Relaxed surfaces of NbS2 (C2/m)

Miller indices refer to the conventional cell with roughly a = 13.1 Å, b = 3.3 Å, c = 11.6 Å, beta = 116.3°. A slab's termination, or an adsorbate's site, needn't be the most stable one. Unless it was free, the lattice is the bulk crystal's, which may come from another functional.

A (100) slab (8 Nb and 16 S atoms), relaxed in r2SCAN+rVV10:
24
Lattice="3.3823 0 0 0 11.674 0 0 0 23.9032" pbc="T T F"
S 1.691 1.032 7.378
S 0 9.846 7.433
S 0 3.91 7.452
S 1.691 6.893 7.54
Nb 0 0.215 8.971
Nb 1.691 2.855 9.006
Nb 0 5.764 8.959
Nb 1.691 9.003 8.99
S 0 7.873 10.406
S 1.691 4.923 10.51
S 1.691 10.839 10.517
S 0 2.049 10.593
S 1.691 6.923 13.31
S 0 4.049 13.393
S 0 9.808 13.386
S 1.691 1.099 13.497
Nb 1.691 3.209 14.944
Nb 0 6.117 14.897
Nb 1.691 8.758 14.932
Nb 0 11.643 14.914
S 0 2.08 16.363
S 1.691 5.062 16.451
S 0 7.94 16.525
S 1.691 10.8 16.47

A (40-1) slab (16 Nb and 32 S atoms), relaxed in r2SCAN+rVV10 with the first 24 atoms held:
48
Lattice="3.3823 0 0 1.6912 21.3114 0 0 0 30.3049" pbc="T T F"
S 1.691 11.173 12.094
S 3.382 0.072 12.322
Nb 3.382 16.107 12.364
S 3.382 8.395 13.009
Nb 1.691 13.468 13.098
S 3.382 18.542 13.187
Nb 3.382 10.829 13.833
S 1.691 5.553 13.875
S 1.691 15.764 14.102
S 3.382 2.724 14.574
Nb 1.691 7.861 14.72
S 3.382 12.998 14.865
S 3.382 21.269 15.337
Nb 3.382 4.893 15.606
S 1.691 10.169 15.564
Nb 1.691 2.254 16.341
S 1.691 18.492 16.252
S 3.382 7.327 16.43
S 3.382 15.65 17.118
Nb 1.691 20.926 17.075
S 1.691 4.549 17.345
S 1.691 12.82 17.817
Nb 3.382 17.958 17.962
S 3.382 1.784 18.107
S 3.382 7.189 7.94
S 1.691 3.826 8.113
S 3.382 1.003 8.803
Nb 1.691 5.928 9.062
S 3.382 19.564 9.737
Nb 3.382 3.182 9.933
Nb 1.691 0.683 10.556
S 1.691 16.774 10.666
S 3.382 5.641 10.809
S 3.382 13.934 11.334
Nb 1.691 19.159 11.468
S 1.691 2.875 11.651
S 3.382 10.021 18.519
Nb 1.691 14.959 18.838
S 3.382 20.262 18.815
S 1.691 7.262 19.428
Nb 3.382 12.249 19.594
S 1.691 17.404 19.662
Nb 1.691 9.75 20.238
S 3.382 14.615 20.557
Nb 3.382 6.992 21.173
S 1.691 11.897 21.357
S 3.382 9.112 22.072
S 1.691 5.75 22.321
